Relaxed surfaces of Y2O3 (Pnma)

Miller indices refer to the conventional cell with roughly a = 6.1 Å, b = 3.3 Å, c = 12.8 Å. A slab's termination, or an adsorbate's site, needn't be the most stable one. Unless it was free, the lattice is the bulk crystal's, which may come from another functional.

A (100) slab (24 O and 16 Y atoms), relaxed in RPBE:
40
Lattice="3.354 0 0 0 13.2597 0 0 0 27.0022" pbc="T T F"
O 0.839 11.3 7.923
O 0.839 3.919 8.29
O 2.516 7.591 8.285
Y 0.839 9.201 8.712
Y 2.516 12.414 8.797
O 0.839 0.96 8.907
Y 0.839 5.982 9.046
Y 2.516 2.727 9.099
O 2.516 10.277 9.932
O 2.516 5.331 10.357
O 0.839 8.051 10.752
O 2.516 12.642 11.148
O 0.839 2.84 11.177
Y 0.839 10.658 11.641
Y 2.516 7.345 11.988
Y 0.839 0.707 12.065
Y 2.516 4.039 12.286
O 0.839 5.763 12.67
O 2.516 9.616 12.823
O 2.516 1.305 13.43
O 0.839 11.955 13.572
O 0.839 3.644 14.179
O 2.516 7.496 14.333
Y 0.839 9.221 14.716
Y 2.516 12.553 14.937
Y 0.839 5.915 15.014
Y 2.516 2.601 15.361
O 2.516 10.42 15.826
O 0.839 0.618 15.855
O 2.516 5.209 16.25
O 0.839 7.929 16.645
O 0.839 2.982 17.07
Y 0.839 10.533 17.903
Y 2.516 7.278 17.956
O 2.516 12.3 18.095
Y 0.839 0.846 18.205
Y 2.516 4.059 18.29
O 0.839 5.669 18.717
O 2.516 9.34 18.712
O 2.516 1.959 19.08

A (100) slab with H added as an adsorbate (1 H, 48 O and 32 Y atoms), relaxed in RPBE with the first 58 atoms held:
81
Lattice="6.708 0 0 0 13.2597 0 0 0 27.0022" pbc="T T F"
O 0.839 11.3 6.673
O 4.193 11.3 6.673
O 0.839 3.919 7.04
O 4.193 3.919 7.04
O 2.516 7.591 7.035
O 5.87 7.591 7.035
Y 0.839 9.201 7.462
Y 4.193 9.201 7.462
Y 2.516 12.414 7.547
Y 5.87 12.414 7.547
O 0.839 0.96 7.657
O 4.193 0.96 7.657
Y 2.516 2.727 7.849
Y 5.87 2.727 7.849
Y 0.839 5.982 7.796
Y 4.193 5.982 7.796
O 2.516 10.277 8.682
O 5.87 10.277 8.682
O 2.516 5.331 9.107
O 5.87 5.331 9.107
O 0.839 8.051 9.502
O 4.193 8.051 9.502
O 0.839 2.84 9.927
O 4.193 2.84 9.927
O 2.516 12.642 9.898
O 5.87 12.642 9.898
Y 0.839 10.658 10.391
Y 4.193 10.658 10.391
Y 2.516 7.345 10.738
Y 5.87 7.345 10.738
Y 0.839 0.707 10.815
Y 4.193 0.707 10.815
Y 2.516 4.039 11.036
Y 5.87 4.039 11.036
O 0.839 5.763 11.42
O 4.193 5.763 11.42
O 2.516 9.616 11.573
O 5.87 9.616 11.573
O 2.516 1.305 12.18
O 5.87 1.305 12.18
O 0.839 11.955 12.322
O 4.193 11.955 12.322
O 0.839 3.644 12.929
O 4.193 3.644 12.929
O 2.516 7.496 13.083
O 5.87 7.496 13.083
Y 0.839 9.221 13.466
Y 4.193 9.221 13.466
Y 2.516 12.553 13.687
Y 5.87 12.553 13.687
Y 0.839 5.915 13.764
Y 4.193 5.915 13.764
Y 2.516 2.601 14.111
Y 5.87 2.601 14.111
O 0.839 0.618 14.605
O 4.193 0.618 14.605
O 2.516 10.42 14.576
O 5.87 10.42 14.576
O 2.516 5.15 15.029
O 5.87 5.28 15.074
O 0.858 7.983 15.459
O 4.185 7.979 15.457
O 0.759 2.943 15.916
O 4.27 2.942 15.918
Y 0.863 10.489 16.585
Y 4.21 10.494 16.586
Y 5.877 7.327 16.708
Y 2.523 7.283 16.758
O 2.512 12.345 16.768
O 5.864 12.366 16.835
Y 0.876 0.777 16.875
Y 4.147 0.779 16.878
Y 5.868 4.173 17.033
Y 2.514 4.024 17.057
O 0.847 5.679 17.506
O 4.184 5.678 17.507
O 2.531 9.365 17.486
O 5.883 9.376 17.477
O 2.511 1.91 17.854
O 5.866 1.983 18.152
H 5.867 1.877 19.117
